Relaxed structures from a DFT study of these cases:
- RuO4 adsorbed on a full inhibitor layer of acetylacetone (enol) (bound by Hacac → C5H7O2* + ½ H2; 3.4 per nm²) on bare TiN(100)
- the reaction RuO4 → RuO3* + O* at a full inhibitor layer of acetylacetone (enol) (bound by Hacac → C5H7O2* + ½ H2; 3.4 per nm²) on bare TiN(100)
- the reaction RuO4 → RuO4* (between the inhibitors) at a full inhibitor layer of acetylacetone (enol) (bound by Hacac → C5H7O2* + ½ H2; 3.4 per nm²) on bare TiN(100)
- the reaction [C5H7O2]* + RuO4 → [C5H7O2]O2RuO2* at a full inhibitor layer of acetylacetone (enol) (bound by Hacac → C5H7O2* + ½ H2; 3.4 per nm²) on bare TiN(100)
- the reaction RuO4 → RuO3* + O* at a full inhibitor layer of acetylacetone (enol) (bound by Hacac → C5H7O2* + ½ H2; 3.4 per nm²), less one molecule per cell, on bare TiN(100)

They can include metastable forms and reference structures, such as a clean host or a free molecule. Learned potentials proposed many of the starting structures, and made any amorphous part.

A slab (C25H35N80O14RuTi80, net moment 1.8 μB), relaxed in r2SCAN+rVV10 with the first 80 atoms held:
235
Lattice="13.3585 0 0 0 13.3585 0 0 0 25" pbc="T T F"
N 0 0 6
N 6.679 0 6
Ti 4.676 0.668 6
Ti 11.355 0.668 6
N 2.672 1.336 6
N 9.351 1.336 6
Ti 0.668 2.004 6
Ti 7.347 2.004 6
N 5.343 2.672 6
N 12.023 2.672 6
Ti 3.34 3.34 6
Ti 10.019 3.34 6
N 1.336 4.008 6
N 8.015 4.008 6
Ti 6.011 4.676 6
Ti 12.691 4.676 6
N 4.008 5.343 6
N 10.687 5.343 6
Ti 2.004 6.011 6
Ti 8.683 6.011 6
N 0 6.679 6
N 6.679 6.679 6
Ti 4.676 7.347 6
Ti 11.355 7.347 6
N 2.672 8.015 6
N 9.351 8.015 6
Ti 0.668 8.683 6
Ti 7.347 8.683 6
N 5.343 9.351 6
N 12.023 9.351 6
Ti 3.34 10.019 6
Ti 10.019 10.019 6
N 1.336 10.687 6
N 8.015 10.687 6
Ti 6.011 11.355 6
Ti 12.691 11.355 6
N 4.008 12.023 6
N 10.687 12.023 6
Ti 2.004 12.691 6
Ti 8.683 12.691 6
Ti 0 0 8.112
Ti 6.679 0 8.112
N 4.676 0.668 8.112
N 11.355 0.668 8.112
Ti 2.672 1.336 8.112
Ti 9.351 1.336 8.112
N 0.668 2.004 8.112
N 7.347 2.004 8.112
Ti 5.343 2.672 8.112
Ti 12.023 2.672 8.112
N 3.34 3.34 8.112
N 10.019 3.34 8.112
Ti 1.336 4.008 8.112
Ti 8.015 4.008 8.112
N 6.011 4.676 8.112
N 12.691 4.676 8.112
Ti 4.008 5.343 8.112
Ti 10.687 5.343 8.112
N 2.004 6.011 8.112
N 8.683 6.011 8.112
Ti 0 6.679 8.112
Ti 6.679 6.679 8.112
N 4.676 7.347 8.112
N 11.355 7.347 8.112
Ti 2.672 8.015 8.112
Ti 9.351 8.015 8.112
N 0.668 8.683 8.112
N 7.347 8.683 8.112
Ti 5.343 9.351 8.112
Ti 12.023 9.351 8.112
N 3.34 10.019 8.112
N 10.019 10.019 8.112
Ti 1.336 10.687 8.112
Ti 8.015 10.687 8.112
N 6.011 11.355 8.112
N 12.691 11.355 8.112
Ti 4.008 12.023 8.112
Ti 10.687 12.023 8.112
N 2.004 12.691 8.112
N 8.683 12.691 8.112
N 6.679 0.003 10.236
Ti 4.643 0.655 10.212
Ti 11.326 0.659 10.227
Ti 0.7 2.012 10.228
Ti 7.381 2.011 10.22
N 5.344 2.671 10.229
N 12.024 2.672 10.228
Ti 3.305 3.339 10.224
Ti 9.983 3.331 10.215
Ti 6.045 4.681 10.214
Ti 12.728 4.684 10.222
N 4.007 5.342 10.234
N 10.691 5.346 10.244
Ti 1.983 6.025 10.223
Ti 8.661 6.029 10.22
Ti 4.675 7.349 10.221
Ti 11.354 7.395 10.23
N 9.356 8.016 10.243
Ti 0.66 8.676 10.241
Ti 7.389 8.686 10.222
N 5.341 9.349 10.238
Ti 3.305 10.032 10.222
N 8.019 10.685 10.235
Ti 6.024 11.346 10.217
Ti 12.684 11.312 10.242
Ti 2.022 12.683 10.226
Ti 8.696 12.662 10.228
N 13.356 13.353 10.25
N 2.673 1.332 10.26
N 9.351 1.327 10.259
N 1.335 4.012 10.265
N 8.016 4.015 10.266
N 6.673 6.687 10.258
N 13.349 6.683 10.268
N 2.667 8.017 10.266
N 12.017 9.355 10.257
Ti 10.007 10.016 10.279
N 1.329 10.688 10.268
N 4.016 12.015 10.261
N 10.693 12.013 10.271
Ti 0.02 0.006 12.227
Ti 6.685 0.006 12.213
Ti 5.352 2.675 12.199
Ti 12.029 2.661 12.206
Ti 10.693 5.325 12.204
Ti 4.008 5.351 12.208
Ti 5.324 9.342 12.212
N 4.705 0.673 12.288
N 11.379 0.675 12.328
N 7.33 1.991 12.348
N 3.36 3.349 12.322
N 10.031 3.35 12.32
N 5.983 4.667 12.311
N 12.668 4.663 12.323
N 2.019 6.006 12.297
N 8.694 6.004 12.304
N 4.671 7.348 12.319
N 11.354 7.313 12.279
N 0.662 8.686 12.305
N 7.312 8.682 12.269
N 3.359 10.02 12.294
N 6.016 11.356 12.313
N 12.698 11.386 12.33
N 1.998 12.703 12.318
N 8.666 12.701 12.303
Ti 2.68 1.343 12.393
Ti 9.333 1.366 12.39
N 0.66 1.992 12.363
Ti 1.339 4.005 12.425
Ti 7.999 4.013 12.436
Ti 0.002 6.657 12.435
Ti 6.654 6.674 12.416
Ti 2.669 8.009 12.431
N 10.011 10.029 12.365
Ti 1.355 10.693 12.432
Ti 3.999 12.033 12.403
Ti 10.683 12.095 12.356
Ti 9.333 7.942 12.611
Ti 12.076 9.349 12.646
Ti 7.944 10.699 12.646
O 6.697 6.68 14.345
O 9.387 8.048 14.346
O 3.032 1.25 14.381
O 9.598 1.272 14.369
O 1.296 4.059 14.409
O 7.881 4.064 14.401
O 13.322 6.593 14.373
O 2.675 8.042 14.352
O 11.87 9.41 14.37
O 8.049 10.627 14.373
O 1.472 10.659 14.38
O 4.153 11.992 14.39
O 10.614 11.957 14.608
H 11.902 3.22 14.692
Ru 9.953 9.938 14.665
H 5.319 3.222 14.76
H 10.213 3.637 15.019
C 4.065 1.491 15.086
C 10.623 1.524 15.081
H 3.61 3.594 15.072
C 4.431 2.934 15.345
C 11.018 2.962 15.295
C 4.829 12.483 15.352
C 4.881 0.499 15.642
C 0.85 4.064 15.602
C 7.667 4.236 15.647
C 13.066 6.302 15.584
C 6.964 6.64 15.586
C 2.756 8.264 15.603
C 1.861 10.611 15.584
H 6.448 11.126 15.609
C 11.264 12.514 15.576
C 11.398 0.544 15.7
H 0.981 1.943 15.788
H 7.707 2.119 15.942
H 11.247 7.36 15.906
H 6.045 8.53 15.927
H 1.104 12.589 15.885
H 4.212 6.755 15.97
C 0.145 5.115 16.193
C 7.323 5.452 16.242
H 7.78 8.48 16.227
C 2.402 9.47 16.206
H 12.446 10.846 16.161
C 5.6 11.518 16.189
H 11.332 3.137 16.325
C 6.845 7.918 16.347
H 12.67 8.262 16.303
H 5.605 0.813 16.383
H 12.113 0.888 16.436
C 1.107 2.824 16.418
H 4.722 3.089 16.386
H 2.561 6.304 16.388
C 3.286 7.123 16.421
C 12.235 7.263 16.368
O 9.76 9.796 16.402
H 4.95 10.672 16.427
C 1.735 11.867 16.401
C 7.843 3.026 16.529
H 2.72 12.32 16.537
C 11.876 11.655 16.622
H 2.143 2.812 16.767
H 8.857 3.001 16.937
H 5.981 11.968 17.104
H 13.213 4.975 17.226
H 11.069 11.162 17.173
H 0.456 2.771 17.291
H 7.336 5.479 17.324
H 2.586 9.551 17.27
H 12.487 12.244 17.299
H 7.155 3.048 17.374
H 12.129 6.956 17.407
H 6.678 7.75 17.41
H 1.334 11.653 17.392
H 3.467 7.398 17.458

A slab (C25H35N80O14RuTi80), relaxed in r2SCAN+rVV10 with the first 80 atoms held:
235
Lattice="13.3585 0 0 0 13.3585 0 0 0 25" pbc="T T F"
N 0 0 6
N 6.679 0 6
Ti 4.676 0.668 6
Ti 11.355 0.668 6
N 2.672 1.336 6
N 9.351 1.336 6
Ti 0.668 2.004 6
Ti 7.347 2.004 6
N 5.343 2.672 6
N 12.023 2.672 6
Ti 3.34 3.34 6
Ti 10.019 3.34 6
N 1.336 4.008 6
N 8.015 4.008 6
Ti 6.011 4.676 6
Ti 12.691 4.676 6
N 4.008 5.343 6
N 10.687 5.343 6
Ti 2.004 6.011 6
Ti 8.683 6.011 6
N 0 6.679 6
N 6.679 6.679 6
Ti 4.676 7.347 6
Ti 11.355 7.347 6
N 2.672 8.015 6
N 9.351 8.015 6
Ti 0.668 8.683 6
Ti 7.347 8.683 6
N 5.343 9.351 6
N 12.023 9.351 6
Ti 3.34 10.019 6
Ti 10.019 10.019 6
N 1.336 10.687 6
N 8.015 10.687 6
Ti 6.011 11.355 6
Ti 12.691 11.355 6
N 4.008 12.023 6
N 10.687 12.023 6
Ti 2.004 12.691 6
Ti 8.683 12.691 6
Ti 0 0 8.112
Ti 6.679 0 8.112
N 4.676 0.668 8.112
N 11.355 0.668 8.112
Ti 2.672 1.336 8.112
Ti 9.351 1.336 8.112
N 0.668 2.004 8.112
N 7.347 2.004 8.112
Ti 5.343 2.672 8.112
Ti 12.023 2.672 8.112
N 3.34 3.34 8.112
N 10.019 3.34 8.112
Ti 1.336 4.008 8.112
Ti 8.015 4.008 8.112
N 6.011 4.676 8.112
N 12.691 4.676 8.112
Ti 4.008 5.343 8.112
Ti 10.687 5.343 8.112
N 2.004 6.011 8.112
N 8.683 6.011 8.112
Ti 0 6.679 8.112
Ti 6.679 6.679 8.112
N 4.676 7.347 8.112
N 11.355 7.347 8.112
Ti 2.672 8.015 8.112
Ti 9.351 8.015 8.112
N 0.668 8.683 8.112
N 7.347 8.683 8.112
Ti 5.343 9.351 8.112
Ti 12.023 9.351 8.112
N 3.34 10.019 8.112
N 10.019 10.019 8.112
Ti 1.336 10.687 8.112
Ti 8.015 10.687 8.112
N 6.011 11.355 8.112
N 12.691 11.355 8.112
Ti 4.008 12.023 8.112
Ti 10.687 12.023 8.112
N 2.004 12.691 8.112
N 8.683 12.691 8.112
N 0 0.001 10.233
Ti 4.69 0.642 10.24
Ti 11.319 0.653 10.218
Ti 0.693 2.007 10.218
Ti 7.367 1.958 10.246
N 5.344 2.67 10.242
N 12.015 2.673 10.232
Ti 3.302 3.325 10.227
Ti 9.973 3.338 10.229
Ti 6.055 4.681 10.219
Ti 12.724 4.689 10.215
N 4.011 5.343 10.245
N 10.683 5.34 10.24
Ti 1.985 6.023 10.224
Ti 8.664 6.046 10.228
Ti 4.687 7.377 10.231
Ti 11.34 7.353 10.225
N 9.35 8.02 10.237
Ti 0.7 8.671 10.221
N 12.027 9.352 10.233
Ti 3.352 10.024 10.237
Ti 9.993 10.026 10.206
N 8.01 10.69 10.25
Ti 12.699 11.35 10.219
Ti 2.027 12.687 10.223
Ti 8.666 12.704 10.249
N 6.679 13.356 10.209
N 2.681 1.33 10.269
N 9.351 1.332 10.277
N 1.335 4.013 10.256
N 8.012 4.003 10.272
N 6.671 6.68 10.268
N 13.349 6.688 10.263
N 2.682 8.017 10.263
Ti 7.35 8.679 10.274
N 5.35 9.358 10.251
N 1.344 10.685 10.266
Ti 6.016 11.37 10.256
N 4.014 12.02 10.272
N 10.685 12.02 10.262
Ti 5.337 2.667 12.209
Ti 12.015 2.675 12.2
Ti 3.991 5.338 12.215
Ti 10.681 5.348 12.217
Ti 12.029 9.353 12.208
Ti 0 13.35 12.206
N 4.674 0.688 12.307
N 11.386 0.671 12.315
N 0.646 1.999 12.32
N 7.339 2.01 12.323
N 5.982 4.661 12.315
N 12.659 4.674 12.296
N 2.013 6.003 12.309
N 8.703 6.016 12.31
N 4.669 7.332 12.314
N 11.337 7.352 12.328
N 7.349 8.636 12.294
N 0.653 8.681 12.288
N 3.357 10.016 12.298
N 10.057 10.023 12.252
N 6.002 11.372 12.26
N 12.697 11.353 12.318
N 1.986 12.697 12.298
N 8.703 12.687 12.302
Ti 2.653 1.35 12.438
Ti 9.38 1.326 12.443
N 3.349 3.352 12.358
N 10.035 3.355 12.353
Ti 1.331 4.005 12.385
Ti 8.022 3.988 12.438
Ti 6.673 6.63 12.433
Ti 0.02 6.677 12.405
Ti 2.678 8.018 12.425
Ti 1.327 10.683 12.43
Ti 8.033 10.696 12.404
Ti 3.989 12.042 12.434
Ti 10.711 12.021 12.435
Ti 9.377 8.022 12.618
Ti 5.334 9.362 12.591
Ti 6.688 13.347 12.792
O 5.695 9.445 14.325
O 2.69 1.32 14.391
O 9.575 1.277 14.412
O 1.022 4.127 14.373
O 7.792 4.075 14.368
O 6.65 6.649 14.408
O 13.259 6.723 14.392
O 2.608 8.059 14.352
O 9.197 8.274 14.365
Ru 7.639 9.479 14.437
O 1.335 10.623 14.36
O 10.661 11.955 14.351
O 3.952 12.102 14.386
O 6.712 13.253 14.428
H 12.168 2.134 14.862
H 0.53 1.796 15.134
H 5.698 2.255 15.084
C 0.033 3.885 15.135
C 6.977 3.92 15.342
H 7.319 1.787 15.437
C 13.062 2.442 15.425
C 12.606 6.244 15.376
C 3.272 1.389 15.531
C 9.878 1.136 15.636
H 3.399 3.517 15.583
C 6.413 6.32 15.612
H 11.014 7.65 15.553
C 2.299 8.098 15.582
C 1.375 10.43 15.617
C 10.619 12.097 15.617
C 4.255 12.438 15.568
C 6.572 2.531 15.691
C 12.594 4.882 15.712
H 9.722 3.256 15.906
H 1.906 6.05 15.93
O 7.95 10.354 15.876
H 11.796 10.357 15.968
H 0.076 12.073 16.038
C 3.962 0.344 16.122
C 6.447 4.991 16.058
H 5.318 8.081 16.137
H 3.576 6.507 16.197
C 11.807 7.22 16.177
C 1.767 9.229 16.22
H 4.605 10.438 16.195
H 6.018 11.482 16.192
C 10.314 13.306 16.24
C 3.15 2.698 16.262
C 2.545 6.832 16.349
H 10.085 10.208 16.374
C 10.949 10.878 16.419
C 4.949 11.443 16.432
H 1.765 12.348 16.436
H 12.804 2.293 16.475
C 9.747 2.354 16.517
H 11.899 4.573 16.483
H 12.466 8.042 16.472
C 0.966 11.602 16.462
H 2.117 2.862 16.574
C 6.06 7.41 16.573
H 6.256 2.444 16.73
H 6.952 8.028 16.739
H 5.986 4.775 17.013
H 4.348 0.521 17.118
H 8.817 2.303 17.087
H 3.793 2.733 17.139
H 11.358 6.771 17.061
H 10.563 2.404 17.238
H 1.661 9.172 17.296
H 10.416 13.332 17.318
H 2.347 6.938 17.414
H 5.726 7.012 17.53
H 11.163 11.112 17.461
H 0.78 11.324 17.498
H 4.816 11.668 17.49

A slab (C25H35N80O14RuTi80, net moment 1 μB), relaxed in r2SCAN+rVV10 with the first 80 atoms held:
235
Lattice="13.3585 0 0 0 13.3585 0 0 0 25" pbc="T T F"
N 0 0 6
N 6.679 0 6
Ti 4.676 0.668 6
Ti 11.355 0.668 6
N 2.672 1.336 6
N 9.351 1.336 6
Ti 0.668 2.004 6
Ti 7.347 2.004 6
N 5.343 2.672 6
N 12.023 2.672 6
Ti 3.34 3.34 6
Ti 10.019 3.34 6
N 1.336 4.008 6
N 8.015 4.008 6
Ti 6.011 4.676 6
Ti 12.691 4.676 6
N 4.008 5.343 6
N 10.687 5.343 6
Ti 2.004 6.011 6
Ti 8.683 6.011 6
N 0 6.679 6
N 6.679 6.679 6
Ti 4.676 7.347 6
Ti 11.355 7.347 6
N 2.672 8.015 6
N 9.351 8.015 6
Ti 0.668 8.683 6
Ti 7.347 8.683 6
N 5.343 9.351 6
N 12.023 9.351 6
Ti 3.34 10.019 6
Ti 10.019 10.019 6
N 1.336 10.687 6
N 8.015 10.687 6
Ti 6.011 11.355 6
Ti 12.691 11.355 6
N 4.008 12.023 6
N 10.687 12.023 6
Ti 2.004 12.691 6
Ti 8.683 12.691 6
Ti 0 0 8.112
Ti 6.679 0 8.112
N 4.676 0.668 8.112
N 11.355 0.668 8.112
Ti 2.672 1.336 8.112
Ti 9.351 1.336 8.112
N 0.668 2.004 8.112
N 7.347 2.004 8.112
Ti 5.343 2.672 8.112
Ti 12.023 2.672 8.112
N 3.34 3.34 8.112
N 10.019 3.34 8.112
Ti 1.336 4.008 8.112
Ti 8.015 4.008 8.112
N 6.011 4.676 8.112
N 12.691 4.676 8.112
Ti 4.008 5.343 8.112
Ti 10.687 5.343 8.112
N 2.004 6.011 8.112
N 8.683 6.011 8.112
Ti 0 6.679 8.112
Ti 6.679 6.679 8.112
N 4.676 7.347 8.112
N 11.355 7.347 8.112
Ti 2.672 8.015 8.112
Ti 9.351 8.015 8.112
N 0.668 8.683 8.112
N 7.347 8.683 8.112
Ti 5.343 9.351 8.112
Ti 12.023 9.351 8.112
N 3.34 10.019 8.112
N 10.019 10.019 8.112
Ti 1.336 10.687 8.112
Ti 8.015 10.687 8.112
N 6.011 11.355 8.112
N 12.691 11.355 8.112
Ti 4.008 12.023 8.112
Ti 10.687 12.023 8.112
N 2.004 12.691 8.112
N 8.683 12.691 8.112
N 0.001 0.001 10.233
Ti 4.691 0.644 10.241
Ti 11.321 0.651 10.218
Ti 0.693 2.008 10.218
Ti 7.364 1.957 10.245
N 5.344 2.671 10.242
N 12.015 2.673 10.232
Ti 3.302 3.324 10.227
Ti 9.973 3.335 10.232
Ti 6.055 4.683 10.222
Ti 12.724 4.688 10.214
N 4.011 5.343 10.246
N 10.684 5.339 10.24
Ti 1.985 6.022 10.224
Ti 8.668 6.046 10.227
Ti 4.684 7.377 10.231
Ti 11.339 7.353 10.224
N 9.35 8.02 10.234
Ti 0.698 8.672 10.222
Ti 7.347 8.668 10.25
N 5.35 9.358 10.249
N 12.027 9.352 10.233
Ti 3.352 10.023 10.237
Ti 10.001 10.024 10.206
Ti 12.699 11.351 10.218
Ti 2.029 12.687 10.224
Ti 8.667 12.713 10.232
N 6.678 13.357 10.208
N 2.681 1.33 10.269
N 9.352 1.334 10.274
N 1.335 4.013 10.256
N 8.012 4.003 10.271
N 6.67 6.681 10.266
N 13.348 6.688 10.262
N 2.68 8.017 10.263
N 1.344 10.685 10.266
N 8.009 10.688 10.26
Ti 6.01 11.373 10.253
N 4.014 12.02 10.272
N 10.686 12.019 10.261
Ti 5.338 2.67 12.21
Ti 12.013 2.674 12.201
Ti 3.989 5.338 12.217
Ti 10.681 5.349 12.217
Ti 12.027 9.353 12.209
Ti 0.001 13.35 12.206
N 4.673 0.688 12.308
N 11.386 0.671 12.313
N 0.646 1.998 12.32
N 7.339 2.01 12.323
N 5.982 4.662 12.325
N 12.659 4.674 12.295
N 2.012 6.003 12.31
N 8.704 6.015 12.304
N 4.67 7.331 12.314
N 11.336 7.352 12.327
N 7.352 8.646 12.297
N 0.653 8.681 12.288
N 3.358 10.016 12.298
N 10.05 10.024 12.262
Ti 8.045 10.731 12.344
N 6.011 11.371 12.266
N 12.698 11.353 12.318
N 1.986 12.697 12.298
N 8.694 12.675 12.306
Ti 2.655 1.35 12.439
Ti 9.376 1.324 12.434
N 3.348 3.351 12.359
N 10.034 3.355 12.356
Ti 1.329 4.005 12.385
Ti 8.026 3.988 12.433
Ti 6.672 6.619 12.408
Ti 0.019 6.677 12.404
Ti 2.678 8.018 12.424
Ti 1.328 10.682 12.429
Ti 3.99 12.041 12.433
Ti 10.717 12.019 12.434
Ti 9.371 8.027 12.618
Ti 5.337 9.361 12.58
Ti 6.682 13.348 12.799
O 5.668 9.426 14.326
O 2.687 1.322 14.393
O 9.565 1.273 14.409
O 1.016 4.125 14.374
O 7.788 4.097 14.367
O 6.692 6.714 14.414
O 13.257 6.725 14.392
O 2.608 8.059 14.351
O 9.194 8.241 14.373
O 1.335 10.625 14.362
O 10.672 11.964 14.35
O 3.952 12.103 14.384
O 6.708 13.258 14.434
Ru 7.606 9.409 14.462
H 12.144 2.143 14.85
H 5.656 2.278 15.025
H 0.505 1.793 15.121
C 0.021 3.885 15.129
C 6.935 3.943 15.307
H 7.274 1.811 15.402
C 13.041 2.442 15.413
C 12.602 6.246 15.374
C 3.257 1.384 15.539
C 9.859 1.134 15.634
C 6.521 2.554 15.644
H 3.37 3.513 15.612
C 6.404 6.352 15.598
H 11.011 7.651 15.554
C 2.296 8.097 15.58
C 1.374 10.43 15.618
C 10.627 12.105 15.615
C 4.249 12.437 15.569
C 12.583 4.883 15.706
O 7.967 10.414 15.793
H 9.667 3.251 15.909
H 1.908 6.045 15.917
C 6.379 5.012 16.007
H 11.827 10.382 15.974
H 0.097 12.093 16.03
C 3.95 0.34 16.127
H 3.574 6.509 16.203
C 11.806 7.224 16.177
H 5.335 8.116 16.17
C 1.764 9.226 16.22
H 4.589 10.437 16.198
H 6.01 11.471 16.18
C 10.309 13.309 16.24
C 3.119 2.685 16.28
C 2.539 6.829 16.346
H 10.113 10.2 16.346
C 10.964 10.884 16.414
C 4.943 11.439 16.43
C 9.703 2.348 16.517
H 12.782 2.291 16.462
H 11.883 4.574 16.473
H 12.466 8.045 16.469
C 0.968 11.6 16.467
H 1.782 12.332 16.467
H 2.081 2.839 16.583
C 6.062 7.42 16.59
H 6.188 2.463 16.678
H 6.965 8.011 16.787
H 5.882 4.787 16.943
H 4.328 0.511 17.126
H 8.77 2.279 17.081
H 11.36 6.774 17.063
H 10.513 2.407 17.245
H 3.752 2.716 17.165
H 1.656 9.167 17.295
H 10.403 13.334 17.318
H 2.329 6.931 17.409
H 5.71 6.999 17.53
H 11.156 11.112 17.461
H 0.755 11.314 17.496
H 4.821 11.667 17.488
